Relaxed point defects in Ag2MgSiS4 (Pc)

Each is one defect in a periodic cell, named by the atoms that it adds and removes. Nearby atoms may have rearranged, and its site needn't be the most stable one. Unless it was free, the lattice is the bulk crystal's, which may come from another functional.

One S vacancy (Ag16Mg8S31Si8, charge +2), loosely relaxed in r2SCAN:
63
Lattice="-6.4818 6.7288 7.9117 6.4818 6.7288 -7.9117 -6.5601 6.7288 -7.9276" pbc="T T T"
S 0.583 12.665 -11.965
S -2.246 14.769 -11.836
Ag -3.486 9.419 -10.47
S 0.591 9.039 -10.234
Mg -0.01 11.392 -9.983
Ag -3.307 15.932 -9.759
Ag 3.059 8.791 -9.679
S -2.427 11.458 -9.663
S -5.455 18.759 -8.092
Ag -6.445 7.729 -7.973
Ag 0.69 7.953 -8.019
S -5.407 12.155 -8.022
S 1.13 12.178 -8.015
Si -3.305 12.347 -7.949
S -2.627 14.376 -7.891
S 4.043 7.397 -7.841
S -2.562 11.439 -6.156
Mg 3.297 8.824 -5.976
Ag -0.06 11.334 -5.963
Ag -6.673 17.935 -6.006
Ag -6.626 11.377 -5.94
Mg -3.321 15.51 -5.855
S -5.851 8.893 -5.763
S -5.77 15.554 -5.791
S 0.852 8.947 -5.738
Mg -3.561 9.456 -5.335
S -2.082 7.898 -4.292
Si 0.057 7.919 -4.052
Ag 3.234 5.684 -3.99
S 0.687 5.894 -4.002
Si -6.6 7.949 -3.984
S -8.675 14.668 -4.046
Si -6.541 14.662 -4.028
Ag -3.271 12.519 -3.856
S 0.641 12.648 -3.909
S -5.82 12.659 -3.924
S -2.132 14.801 -3.896
Ag -3.454 5.902 -3.606
S 0.669 8.915 -2.265
S 0.696 2.232 -2.202
Ag -3.322 8.673 -2.205
S -5.838 8.916 -2.234
Mg -0.022 4.594 -2.059
Mg -0.144 11.22 -2.113
Mg -6.428 11.284 -2.018
S -8.912 11.587 -1.964
S -2.47 4.493 -1.796
S -2.562 11.179 -1.789
Si -9.98 11.361 -0.209
Si -3.225 5.485 -0.067
S -2.548 7.504 -0.054
Ag -6.556 7.708 0.029
Ag -0.024 7.693 -0.043
Si -3.248 12.141 -0.004
S -5.382 12.186 -0.039
S -2.545 4.455 1.674
S -9.133 11.14 1.652
S -2.613 11.129 1.756
Mg -3.278 8.771 1.897
Ag -6.628 11.235 1.963
S -5.73 8.849 2.188
Ag -3.365 5.723 3.689
Si -6.494 7.938 3.953

One S vacancy (Ag16Mg8S31Si8, charge -2), relaxed in r2SCAN:
63
Lattice="-6.4818 6.7288 7.9117 6.4818 6.7288 -7.9117 -6.5601 6.7288 -7.9276" pbc="T T T"
S -1.853 14.859 -12.024
S 0.73 12.623 -11.761
Ag -3.259 12.767 -11.723
S 0.582 8.896 -10.097
Ag -3.288 15.551 -10.037
Ag 3.115 8.877 -9.929
Mg -0.062 11.282 -9.918
Ag -3.42 8.814 -9.8
S -2.541 11.295 -9.688
S 3.987 7.49 -7.972
S -5.465 12.355 -8.004
S -5.444 18.952 -8.015
S 1.13 12.08 -7.938
Si -3.348 12.222 -7.932
S -2.596 14.225 -7.897
S -2.68 7.572 -7.723
Ag -0.132 7.727 -7.737
Ag -6.417 7.864 -7.658
Ag -6.651 10.351 -6.793
Mg -4.334 8.893 -6.159
S -2.818 11.069 -6.212
Mg 3.481 8.871 -6.022
Ag -0.302 11.133 -5.97
Mg -3.325 15.608 -6.022
Ag -6.655 18.146 -5.888
S 0.965 8.878 -5.708
S -5.764 15.666 -5.689
S -2.054 8.142 -4.212
S -5.932 12.601 -4.067
S 0.658 12.642 -4.054
S -2.149 14.707 -4.101
Si 0.034 7.985 -3.994
Si -6.076 8.082 -4.032
Ag -3.376 12.412 -4.009
Si -6.535 14.628 -3.977
S -8.672 14.797 -4.031
S 0.737 5.95 -3.895
Ag -3.232 5.942 -3.832
S 0.648 2.199 -2.338
S 0.72 9.021 -2.227
Ag -3.295 8.797 -2.123
Mg -6.522 11.317 -2.067
Mg -0.022 11.374 -2.069
Mg 0.029 4.55 -1.984
S -5.809 8.98 -2.034
S -2.44 4.572 -1.775
S -2.474 11.292 -1.812
S -8.999 11.355 -1.777
S -5.383 12.191 -0.1
Si -3.248 12.236 -0.057
Si -3.217 5.493 -0.006
S -2.573 7.532 0.005
Ag -6.538 7.627 0.002
Ag -0.03 7.916 0.023
Si -9.78 12.282 -0.016
S -2.471 4.552 1.748
S -9.135 11.233 1.735
S -2.612 11.265 1.743
Mg -3.259 8.899 1.911
Ag -6.615 11.378 2.001
S -5.725 8.902 2.079
Si -6.489 7.952 3.824
Ag -3.263 5.758 3.95

One S vacancy (Ag16Mg8S31Si8, charge +1, atomic moments summing to 0.6 μB), loosely relaxed in r2SCAN:
63
Lattice="-6.4818 6.7288 7.9117 6.4818 6.7288 -7.9117 -6.5601 6.7288 -7.9276" pbc="T T T"
S 0.544 12.671 -11.98
Ag -3.305 12.422 -11.868
S -2.263 14.8 -11.813
Ag -3.45 9.357 -10.48
S 0.586 9.032 -10.247
Mg -0.006 11.391 -10.002
Ag 3.063 8.8 -9.725
Ag -3.385 15.945 -9.747
S -2.414 11.391 -9.641
Ag 0.603 7.902 -8.05
S -5.452 18.916 -8.066
Ag -6.466 7.8 -7.981
S -5.392 12.13 -8.014
S 1.133 12.156 -8.023
Si -3.281 12.308 -7.931
S -2.577 14.306 -7.895
S 4.009 7.421 -7.843
S -2.55 11.381 -6.14
Ag -6.653 17.917 -6.098
Mg 3.286 8.832 -5.963
Ag -0.036 11.327 -5.947
Ag -6.643 11.413 -5.924
Mg -3.264 15.583 -5.921
S 0.829 8.918 -5.767
S -5.73 15.548 -5.801
S -5.874 8.919 -5.748
Mg -3.561 9.391 -5.366
S -2.109 7.852 -4.289
Si 0.028 7.923 -4.061
S -8.666 14.644 -4.109
Si -6.535 14.66 -4.053
S 0.704 5.909 -4.01
Si -6.618 7.959 -3.978
Ag -3.25 12.512 -3.859
S 0.65 12.649 -3.905
S -5.793 12.667 -3.914
S -2.13 14.788 -3.935
Ag -3.448 5.734 -3.806
S 0.621 8.935 -2.286
S 0.701 2.253 -2.231
Ag -3.315 8.673 -2.217
S -5.832 8.931 -2.239
Mg -0.015 4.611 -2.07
Mg -6.491 11.299 -2.011
Mg -0.106 11.278 -2.029
S -2.463 4.509 -1.807
S -2.538 11.188 -1.77
S -8.841 11.867 -1.767
Si -10.066 11.176 -0.182
Si -3.223 5.481 -0.069
S -2.533 7.498 -0.068
Ag -6.521 7.696 0.021
Ag 0.014 7.688 -0.046
S -5.382 12.165 -0.036
Si -3.251 12.151 0.002
S -2.565 4.473 1.695
S -9.175 11.221 1.758
S -2.609 11.151 1.771
Mg -3.27 8.789 1.867
Ag -6.685 11.243 1.942
S -5.715 8.857 2.18
Ag -3.331 5.622 3.868
Si -6.491 7.938 3.937

One S vacancy (Ag16Mg8S31Si8, charge -1, atomic moments summing to 0.5 μB), relaxed in r2SCAN:
63
Lattice="-6.4818 6.7288 7.9117 6.4818 6.7288 -7.9117 -6.5601 6.7288 -7.9276" pbc="T T T"
S -2.289 14.77 -11.909
S 0.635 9.076 -10.252
Mg -0.066 11.485 -10.086
Ag -3.415 8.868 -9.862
Ag -3.527 15.623 -9.882
Ag 3.153 8.823 -9.81
S -2.538 11.309 -9.687
S -2.456 7.474 -7.954
Ag 0.091 7.88 -8.019
S 1.11 12.105 -8.021
S -5.392 18.952 -8.023
S 4.11 7.519 -7.858
Si -3.359 12.19 -7.913
S -2.685 14.219 -7.898
S -5.494 12.012 -7.81
Ag -6.024 7.976 -7.745
Mg -3.557 8.828 -6.233
S -2.663 11.166 -6.173
Mg 3.241 8.882 -6.001
Mg -3.33 15.606 -5.996
Ag -6.13 9.951 -5.87
Ag -0.169 11.342 -5.933
Ag -6.603 18.104 -5.907
S -5.786 15.637 -5.798
S 0.783 8.922 -5.739
S -2.211 8.132 -4.186
S -2.14 14.736 -4.056
S -5.873 6.22 -4.048
Si -0.088 7.99 -4.027
Si -6.616 8.305 -4.033
S -5.895 12.645 -4.022
Si -6.529 14.674 -4.037
S -8.668 14.752 -4.048
Ag 3.175 5.731 -3.937
Ag -3.362 5.859 -3.947
S 0.604 5.966 -3.922
Ag -3.359 12.465 -3.939
S 0.64 2.289 -2.283
S 0.525 8.962 -2.21
Ag -3.427 8.862 -2.068
S -5.947 9.02 -2.081
Mg -0.051 4.637 -1.969
Mg -6.514 11.398 -2.013
Mg -0.028 11.362 -2.04
S -2.512 4.585 -1.861
S -8.993 11.273 -1.822
S -2.475 11.309 -1.774
Si -3.232 5.472 -0.053
Si -9.736 12.227 -0.076
S -5.33 12.267 -0.055
S -2.584 7.513 -0.029
Ag -6.598 7.644 0.03
Ag -0.013 7.603 0.006
Si -3.193 12.28 -0.013
S -2.417 4.46 1.643
S -9.121 11.233 1.721
S -2.58 11.224 1.751
Mg -3.249 8.858 1.899
Ag -6.596 11.306 1.956
S -5.716 8.878 2.121
Ag -3.159 5.655 3.823
Si -6.488 7.967 3.891
S -5.752 5.959 3.958

One Ag vacancy (Ag15Mg8S32Si8, charge -1), relaxed in r2SCAN:
63
Lattice="-6.4818 6.7288 7.9117 6.4818 6.7288 -7.9117 -6.5601 6.7288 -7.9276" pbc="T T T"
S -2.163 14.762 -11.951
Ag -3.299 12.463 -11.878
S 0.643 12.662 -11.856
S 0.633 8.953 -10.158
Mg -0.06 11.306 -9.969
Ag -3.459 8.825 -9.913
Ag 3.161 8.803 -9.853
Ag -3.425 15.617 -9.918
S -2.514 11.27 -9.713
S 1.115 12.136 -8.012
S -5.426 12.156 -8.027
Si -3.297 12.213 -7.969
S -2.561 7.524 -7.92
S 4.062 7.482 -7.907
Ag -0.03 7.716 -7.903
S -2.609 14.232 -7.929
Ag -6.552 14.465 -7.934
S -2.649 11.205 -6.199
Mg -3.352 8.839 -6.024
Mg 3.289 8.816 -6.043
Ag -6.628 11.236 -5.957
Ag -0.139 11.283 -5.955
Mg -3.305 15.601 -6.029
Ag -6.626 18.084 -6.019
S -5.768 8.847 -5.759
S -5.753 15.633 -5.765
S 0.817 8.884 -5.748
S -2.123 8.025 -4.074
S -8.648 14.758 -4.069
S -2.129 14.765 -4.086
Ag -3.29 5.731 -3.966
Si -6.504 7.968 -4.007
Si 0.007 7.969 -4.001
S -5.829 12.663 -3.976
S 0.68 12.674 -3.986
Si -6.519 14.682 -4.014
S 0.7 5.95 -3.939
Ag -3.267 12.468 -3.95
S 0.626 2.212 -2.25
S -5.884 8.95 -2.199
S 0.629 9.006 -2.233
Mg -0.014 4.546 -2.064
Mg -6.542 11.32 -2.055
Ag -3.365 8.884 -2.013
Mg -0.001 11.406 -2.005
S -2.471 4.551 -1.805
S -8.996 11.307 -1.802
S -2.461 11.292 -1.794
S -5.359 12.16 -0.107
S -11.904 12.319 -0.103
Si -9.808 12.251 -0.056
Si -3.236 5.487 -0.05
S -2.548 7.508 -0.009
Ag -6.54 7.697 -0.018
Si -3.222 12.271 -0.045
S -2.591 4.484 1.723
S -9.117 11.228 1.705
S -2.592 11.22 1.723
Mg -3.262 8.869 1.895
Ag -6.599 11.321 1.966
S -5.717 8.878 2.105
Si -6.472 7.981 3.896
Ag -3.254 5.734 3.959

One Mg vacancy (Ag16Mg7S32Si8, charge -2), relaxed in r2SCAN:
63
Lattice="-6.4818 6.7288 7.9117 6.4818 6.7288 -7.9117 -6.5601 6.7288 -7.9276" pbc="T T T"
S -2.174 14.722 -11.953
Ag -3.331 12.441 -11.844
S 0.648 12.663 -11.838
S 0.592 8.948 -10.112
Ag 3.108 8.904 -9.895
Mg -0.082 11.317 -9.95
Ag -3.418 15.631 -9.926
Ag -3.377 8.789 -9.761
S -2.524 11.287 -9.705
S -5.402 18.855 -8.077
S -5.418 12.211 -8.004
S 1.111 12.159 -7.992
S 3.968 7.523 -7.922
Si -3.264 12.212 -7.906
S -2.598 14.259 -7.934
Ag -6.492 7.715 -7.758
Ag -0.181 7.692 -7.791
S -2.67 7.525 -7.748
S -2.694 11.114 -6.236
Mg 3.278 8.866 -5.991
Ag -6.587 11.177 -5.961
Ag -0.231 11.241 -5.995
Mg -3.292 15.581 -6.018
Ag -6.613 18.103 -5.972
S -5.629 8.871 -5.696
S 0.855 8.88 -5.722
S -5.75 15.639 -5.736
S -2.1 8.127 -4.263
Ag -3.25 12.389 -4.125
Ag -3.256 5.906 -3.991
Si -6.509 7.979 -4.043
Si -0.054 7.955 -4.001
Ag -9.798 12.487 -3.952
S -5.836 12.681 -3.976
S 0.683 12.661 -3.999
Si -6.528 14.692 -3.988
S -2.134 14.747 -4.041
S -8.661 14.804 -4.041
S 0.688 5.93 -3.932
S 0.65 2.214 -2.212
Ag -3.316 8.794 -2.192
S -5.865 8.956 -2.224
S 0.641 8.963 -2.224
Mg -6.516 11.315 -2.07
Mg -0.039 11.314 -2.086
Mg 0.004 4.587 -2.018
S -2.466 4.603 -1.812
S -8.963 11.301 -1.816
S -2.49 11.303 -1.825
S -5.366 12.184 -0.107
Si -3.236 12.242 -0.068
Si -9.737 12.282 -0.06
Si -3.241 5.516 -0.047
S -2.583 7.548 -0.023
Ag -6.53 7.738 -0.016
Ag -0.021 7.762 0.008
S -2.571 4.522 1.724
S -9.133 11.196 1.705
S -2.579 11.232 1.706
Mg -3.26 8.877 1.906
Ag -6.636 11.351 1.961
S -5.711 8.905 2.171
Si -6.482 7.956 3.924

One Mg vacancy (Ag16Mg7S32Si8, charge -1, atomic moments summing to 0.7 μB), relaxed in r2SCAN:
63
Lattice="-6.4818 6.7288 7.9117 6.4818 6.7288 -7.9117 -6.5601 6.7288 -7.9276" pbc="T T T"
S -2.173 14.742 -11.959
Ag -3.309 12.453 -11.848
S 0.658 12.675 -11.844
S 0.59 8.946 -10.112
Mg -0.072 11.32 -9.958
Ag 3.105 8.901 -9.906
Ag -3.414 15.651 -9.924
Ag -3.368 8.806 -9.758
S -2.519 11.29 -9.702
S -5.403 18.863 -8.065
S -5.412 12.195 -8.002
S 1.11 12.171 -8
S 3.957 7.514 -7.936
Si -3.264 12.217 -7.904
S -2.608 14.266 -7.938
Ag -6.57 14.47 -7.908
S -2.639 7.531 -7.751
Ag -6.524 7.698 -7.75
Ag -0.14 7.684 -7.801
S -2.682 11.105 -6.243
Mg 3.265 8.86 -6.009
Ag -6.613 11.193 -5.964
Ag -0.221 11.273 -5.989
Mg -3.3 15.588 -6.013
Ag -6.617 18.109 -5.958
S -5.652 8.886 -5.713
S 0.834 8.892 -5.731
S -5.762 15.645 -5.738
S -2.096 8.116 -4.261
Ag -3.242 12.402 -4.14
Si -0.029 7.943 -4.008
Si -6.508 7.983 -4.038
S -5.83 12.681 -3.99
S 0.682 12.658 -3.99
Si -6.526 14.692 -3.988
S -2.133 14.749 -4.043
S -8.668 14.786 -4.022
Ag -3.251 5.902 -3.943
S 0.701 5.925 -3.941
S 0.655 2.203 -2.203
Ag -3.325 8.775 -2.187
S -5.871 8.959 -2.224
S 0.632 8.952 -2.222
Mg -6.516 11.321 -2.08
Mg -0.043 11.315 -2.08
Mg 0.007 4.577 -2.024
S -2.463 4.593 -1.808
S -8.972 11.328 -1.815
S -2.495 11.288 -1.836
Si -3.244 5.515 -0.052
S -5.368 12.17 -0.11
Si -3.238 12.229 -0.075
S -2.57 7.548 -0.031
Ag -6.542 7.742 0.001
Si -9.747 12.264 -0.04
S -2.583 4.517 1.722
S -9.132 11.215 1.726
S -2.578 11.232 1.704
Mg -3.26 8.879 1.911
Ag -6.629 11.338 1.962
S -5.708 8.902 2.176
Si -6.481 7.953 3.928
Ag -3.248 5.749 3.954

One Si vacancy (Ag16Mg8S32Si7, charge -4), relaxed in r2SCAN:
63
Lattice="-6.4818 6.7288 7.9117 6.4818 6.7288 -7.9117 -6.5601 6.7288 -7.9276" pbc="T T T"
S -2.058 14.779 -11.999
S 0.683 12.627 -11.889
Ag -3.513 15.518 -10.233
S 0.591 8.939 -10.137
Mg 0.018 11.379 -10.102
Ag -3.383 8.913 -9.881
Ag 3.099 8.858 -9.897
S -2.483 11.311 -9.701
S -5.377 12.206 -8.009
S 1.118 12.168 -8.025
Si -3.248 12.268 -7.966
S -2.598 14.286 -7.959
S -5.395 18.811 -7.999
S -2.569 7.489 -7.93
S 3.949 7.547 -7.899
Ag -0.056 7.802 -7.885
Ag -6.57 14.441 -7.893
Ag -6.517 7.698 -7.804
S -2.581 11.262 -6.193
Mg -3.402 8.893 -6.06
Ag -0.084 11.334 -5.979
Mg -3.279 15.602 -6.049
S -5.679 8.899 -5.885
Ag -6.625 11.121 -5.942
Mg 3.245 8.778 -5.839
Ag -6.68 18.065 -5.797
S 0.746 8.892 -5.716
S -5.719 15.561 -5.749
S -2.193 7.978 -4.086
S -8.654 14.782 -4.084
S -2.12 14.761 -4.071
Si -0.093 7.937 -3.998
Ag -9.747 12.433 -3.961
Ag -3.361 12.453 -4.001
Si -6.515 14.651 -3.996
S 0.603 5.901 -3.945
S -5.904 12.626 -3.937
S 0.709 12.673 -3.944
Ag -3.417 5.647 -3.843
Ag 3.111 6.107 -3.826
S 0.647 2.206 -2.215
S -5.85 8.989 -2.18
S 0.555 8.956 -2.218
Mg 0.019 4.571 -1.982
Ag -3.455 8.961 -2.039
Mg -6.492 11.178 -1.98
Mg -0.002 11.341 -2.031
S -8.987 11.272 -1.814
S -2.436 11.375 -1.829
S -2.409 4.522 -1.723
Ag -6.49 7.92 -0.107
Si -9.753 12.199 -0.077
S -5.35 12.285 -0.107
Si -3.222 12.27 -0.054
Si -3.247 5.481 -0.008
S -2.533 7.495 -0.03
S -9.059 11.207 1.687
S -2.604 11.21 1.678
S -2.616 4.479 1.753
Mg -3.236 8.87 1.838
Ag -6.547 11.273 1.877
S -5.678 8.857 2.174
Si -6.467 7.962 3.923

One Si vacancy (Ag16Mg8S32Si7, charge -3, atomic moments summing to 0.7 μB), relaxed in r2SCAN:
63
Lattice="-6.4818 6.7288 7.9117 6.4818 6.7288 -7.9117 -6.5601 6.7288 -7.9276" pbc="T T T"
S -1.999 14.76 -11.979
Ag -3.463 12.873 -11.657
Ag -3.492 15.544 -10.251
S 0.577 9.005 -10.158
Mg -0.015 11.463 -10.087
Ag -3.394 8.91 -9.89
Ag 3.085 8.853 -9.884
S -2.494 11.316 -9.696
S -5.395 12.184 -7.992
S 1.111 12.161 -8.012
Si -3.261 12.264 -7.952
S -5.399 18.835 -8.015
S -2.55 7.488 -7.947
S 3.938 7.53 -7.899
Ag -0.018 7.788 -7.915
S -2.629 14.288 -7.946
Ag -6.566 14.439 -7.887
Ag -6.521 7.721 -7.822
S -2.595 11.25 -6.187
Mg -3.383 8.878 -6.081
Ag -0.093 11.295 -5.97
Mg -3.291 15.606 -6.03
S -5.679 8.867 -5.86
Ag -6.603 11.119 -5.935
Mg 3.281 8.765 -5.83
Ag -6.673 18.053 -5.84
S 0.783 8.875 -5.729
S -5.743 15.596 -5.744
S -2.158 8.014 -4.105
S -8.668 14.77 -4.077
S -2.129 14.765 -4.057
S -5.755 5.928 -4.039
Si -0.054 7.942 -4.003
Ag -9.76 12.425 -3.968
Ag -3.341 12.462 -3.99
S 0.7 12.67 -3.954
Si -6.532 14.668 -3.988
Ag -3.349 5.723 -3.882
S 0.611 5.899 -3.945
S -5.889 12.644 -3.939
S 0.641 2.211 -2.213
S 0.571 8.951 -2.213
S -5.825 8.917 -2.12
Ag -3.418 8.925 -2.062
Mg -0.003 4.571 -1.988
Mg -6.511 11.138 -2.035
Mg -0.01 11.333 -2.043
S -2.44 4.538 -1.752
S -8.995 11.257 -1.811
S -2.449 11.345 -1.83
Si -9.755 12.208 -0.077
S -5.364 12.239 -0.147
Si -3.233 12.25 -0.056
Si -3.249 5.481 -0.012
S -2.539 7.497 -0.018
Ag -6.539 7.866 -0.045
S -2.6 4.469 1.743
S -9.081 11.22 1.703
S -2.613 11.221 1.695
Mg -3.248 8.875 1.854
Ag -6.562 11.298 1.873
S -5.693 8.875 2.18
Si -6.477 7.96 3.924

One interstitial S atom (Ag16Mg8S33Si8, charge -2), loosely relaxed in r2SCAN:
65
Lattice="-6.4818 6.7288 7.9117 6.4818 6.7288 -7.9117 -6.5601 6.7288 -7.9276" pbc="T T T"
S -2.172 14.819 -12.039
S 0.64 12.643 -11.888
S 0.658 8.94 -10.099
Ag 3.179 8.807 -10.016
Ag -3.348 8.913 -9.961
S -2.467 11.333 -9.96
Ag -3.555 15.455 -9.984
Mg 0.001 11.337 -9.91
S -5.462 12.05 -8.314
Si -3.32 12.106 -8.155
S -5.444 18.811 -8.063
S -2.571 7.4 -8.045
Ag -6.524 7.695 -7.952
S -2.725 14.166 -8.009
S 3.933 7.513 -7.94
Ag -0.041 7.695 -7.852
S 1.044 12.216 -7.883
Ag -6.551 14.249 -7.689
S -2.633 10.937 -6.567
Mg -3.343 8.702 -6.156
Mg 3.195 8.92 -6.059
Ag -6.543 11.359 -6.145
Ag -6.571 17.912 -5.976
S -5.758 8.872 -5.777
S 0.742 8.938 -5.758
Mg -3.03 15.392 -5.786
Ag -0.135 11.441 -5.709
S -5.566 15.548 -5.698
S -1.8 13.482 -4.833
Ag -3.256 5.641 -4.076
S -2.183 7.995 -4.13
S -8.562 14.774 -4.076
S 0.623 5.924 -4.033
Ag 3.129 5.871 -3.996
Si -6.532 7.931 -4.035
Si -0.046 7.935 -4.038
Si -6.458 14.682 -3.979
Ag -9.584 12.442 -3.931
S -5.895 12.611 -3.943
Ag -3.521 12.753 -3.295
Mg -0.259 4.324 -2.307
S 0.76 2.093 -2.175
S -5.869 8.907 -2.249
S 0.525 8.901 -2.232
Mg 0.045 11.316 -2.175
Ag -3.358 8.772 -2.021
Mg -6.543 11.256 -2.016
S -8.973 11.124 -1.855
S -2.619 4.734 -1.67
S -2.399 11.184 -1.653
Si -9.794 12.134 -0.173
S -5.332 12.142 -0.095
Ag -6.677 7.753 0.022
Si -3.202 12.203 0.015
Si -3.31 5.622 0.078
S -2.542 7.619 0.101
S -9.167 11.151 1.569
S -2.544 4.53 1.758
S -2.548 11.277 1.818
Ag -6.651 11.216 1.883
Mg -3.274 8.935 1.994
S -5.662 8.822 2.131
Si -6.662 7.961 3.895
S -5.468 6.001 4.091
S -8.202 9.602 4.051

One interstitial S atom (Ag16Mg8S33Si8, charge -1, atomic moments summing to 0.7 μB), relaxed in r2SCAN:
65
Lattice="-6.4818 6.7288 7.9117 6.4818 6.7288 -7.9117 -6.5601 6.7288 -7.9276" pbc="T T T"
S -2.18 14.814 -12.034
S 0.643 12.656 -11.892
S 0.639 8.948 -10.115
Ag 3.148 8.782 -9.951
Ag -3.317 8.906 -9.966
Ag -3.538 15.489 -9.988
S -2.454 11.321 -9.945
Mg 0.018 11.351 -9.916
S -5.45 12.036 -8.314
Si -3.317 12.126 -8.173
S -2.546 7.43 -8.033
S -2.687 14.169 -8.025
S -5.424 18.858 -8.047
S 3.935 7.512 -7.91
Ag -0.008 7.734 -7.83
S 1.043 12.16 -7.847
Ag -6.559 14.236 -7.71
S -2.678 10.97 -6.526
Mg -3.344 8.686 -6.128
Ag -6.522 11.379 -6.124
Mg 3.172 8.923 -6.042
Ag -6.57 17.926 -5.976
Mg -3.075 15.428 -5.892
S -5.759 8.885 -5.781
S 0.708 9.014 -5.726
S -5.588 15.55 -5.725
Ag -0.361 11.51 -5.625
S -1.744 13.457 -4.84
Ag -3.262 5.649 -4.069
S -2.19 8.003 -4.103
S -8.571 14.74 -4.089
S 0.626 5.938 -4.039
Ag 3.138 5.857 -3.986
Si -6.539 7.941 -4.042
Si -0.057 7.95 -4.02
Ag -9.58 12.399 -3.978
Si -6.461 14.681 -3.991
S -5.863 12.622 -3.947
Ag -3.496 12.73 -3.292
Mg -0.249 4.335 -2.314
S -5.877 8.926 -2.257
S 0.777 2.085 -2.216
S 0.538 8.887 -2.204
Mg 0.057 11.289 -2.108
Ag -3.38 8.797 -2.012
Mg -6.539 11.276 -2.015
S -8.976 11.158 -1.852
S -2.627 4.683 -1.701
S -2.391 11.19 -1.643
Si -9.774 12.166 -0.159
S -5.333 12.165 -0.089
Ag 0.02 0.995 -0.025
Ag -6.614 7.73 -0.034
Si -3.204 12.204 0.033
Si -3.307 5.59 0.059
S -2.549 7.587 0.067
S -9.145 11.171 1.583
S -2.517 4.507 1.728
S -2.549 11.264 1.824
Ag -6.63 11.217 1.892
Mg -3.251 8.915 1.966
S -5.655 8.814 2.115
Si -6.608 7.96 3.877
S -8.275 9.449 4.03
S -5.488 5.939 4.05

One interstitial Ag atom (Ag17Mg8S32Si8, charge +1), loosely relaxed in r2SCAN:
65
Lattice="-6.4818 6.7288 7.9117 6.4818 6.7288 -7.9117 -6.5601 6.7288 -7.9276" pbc="T T T"
S -2.151 14.755 -11.902
S 0.569 8.983 -10.129
Mg -0.071 11.358 -10.002
Ag -3.352 8.894 -9.878
S -2.539 11.336 -9.867
Ag 3.053 8.863 -9.801
Ag -3.396 15.56 -9.83
Si -3.321 12.172 -8.089
S -5.433 12.196 -8.006
S 1.1 12.224 -8.031
S -5.395 18.87 -8
S -2.558 7.469 -7.929
S 3.981 7.483 -7.897
Ag -0.01 7.746 -7.905
S -2.575 14.169 -7.862
Ag -6.578 14.494 -7.903
Ag -6.521 7.694 -7.805
Ag -0.192 10.587 -6.71
S -2.661 10.985 -6.428
Mg -3.349 8.661 -5.984
Mg 3.345 8.828 -5.975
Mg -3.354 15.599 -6.024
Ag -6.622 11.318 -5.943
Ag -6.632 18.055 -5.934
S 0.919 8.704 -5.68
S -5.752 8.913 -5.682
S -5.78 15.616 -5.727
Ag -1.407 12.69 -5.277
Ag -3.233 5.735 -4.001
Ag 3.188 5.785 -4.047
S -5.778 5.947 -3.966
S -2.101 8.037 -4.016
Ag -9.763 12.358 -4.013
S -8.676 14.692 -4.031
Si -6.556 14.677 -3.979
S -2.074 14.905 -4.019
S 0.663 5.879 -3.877
Si -6.511 7.945 -3.939
Si 0.017 7.897 -3.927
S -5.839 12.664 -3.928
Ag -3.466 12.887 -3.284
S -5.883 8.93 -2.15
S 0.665 8.952 -2.19
S 0.685 2.262 -2.087
Mg -0.072 4.584 -1.976
Ag -3.394 8.852 -1.983
Mg -6.544 11.287 -2.016
Mg 0.018 11.314 -2.028
S -2.512 4.54 -1.803
S -8.996 11.251 -1.819
S -2.431 11.237 -1.722
Si -9.75 12.194 -0.068
S -5.347 12.157 -0.078
Si -3.241 5.49 -0.045
S -2.552 7.501 0.005
Si -3.22 12.198 0.015
Ag -6.534 7.76 0.186
S -2.574 4.469 1.707
S -9.094 11.191 1.702
S -2.571 11.203 1.775
Mg -3.217 8.841 1.929
Ag -6.602 11.359 1.974
S -5.652 8.96 2.264
S -5.761 5.994 3.997
Si -6.384 8.039 4.036

One interstitial Mg atom (Ag16Mg9S32Si8, charge +2), loosely relaxed in r2SCAN:
65
Lattice="-6.4818 6.7288 7.9117 6.4818 6.7288 -7.9117 -6.5601 6.7288 -7.9276" pbc="T T T"
S -2.136 14.734 -11.905
S 0.563 9.003 -10.155
Mg -0.073 11.374 -10.01
Ag 3.054 8.832 -9.889
Ag -3.403 8.894 -9.9
Ag -3.366 15.655 -9.896
S -2.533 11.325 -9.775
S -5.399 18.857 -8.057
Ag -0.026 7.73 -7.955
S -5.414 12.212 -7.968
Si -3.311 12.191 -8.02
S 1.013 12.24 -7.954
S -2.584 7.54 -7.921
S 3.955 7.502 -7.938
S -2.498 14.195 -7.806
Ag -6.578 7.602 -7.745
Ag -0.248 10.478 -6.702
S -2.594 11.199 -6.228
Mg -3.307 8.784 -5.974
Mg 3.36 8.82 -5.982
Mg -3.438 15.722 -6.044
Ag -6.662 18.167 -5.953
Ag -6.674 11.323 -5.937
Mg -1.054 13.15 -5.92
S -5.742 8.935 -5.756
S -5.849 15.685 -5.763
S 0.935 8.646 -5.7
S -2.096 14.762 -4.168
Ag 3.192 5.753 -3.986
S -5.766 5.985 -3.954
Si -6.496 7.98 -4.005
S -2.079 8.048 -4.032
S -5.85 12.718 -3.983
S 0.582 12.692 -4.044
S -8.713 14.715 -4.043
Si -6.589 14.72 -4.011
Ag -3.23 5.77 -3.928
S 0.657 5.845 -3.859
Si 0.033 7.87 -3.93
Ag -3.48 12.832 -3.311
S -5.801 9.081 -2.308
S 0.694 8.931 -2.194
S 0.63 2.244 -2.098
Mg -0.004 11.287 -2.075
Mg -6.556 11.402 -2.054
Ag -3.328 8.842 -1.984
Mg -0.099 4.597 -1.935
S -2.561 4.529 -1.759
S -8.992 11.318 -1.815
S -2.438 11.241 -1.72
Ag -6.379 7.931 -0.193
S -5.363 12.151 -0.077
Si -9.759 12.254 -0.063
Si -3.284 5.487 0.001
S -2.587 7.49 0.014
Ag -0.039 7.776 0.013
Si -3.235 12.211 0.007
S -9.106 11.268 1.718
S -2.627 4.483 1.756
S -2.598 11.23 1.781
Mg -3.244 8.871 1.916
Ag -6.603 11.335 1.974
S -5.723 8.887 2.199
Ag -3.317 5.682 3.943
Si -6.418 8.045 4.037
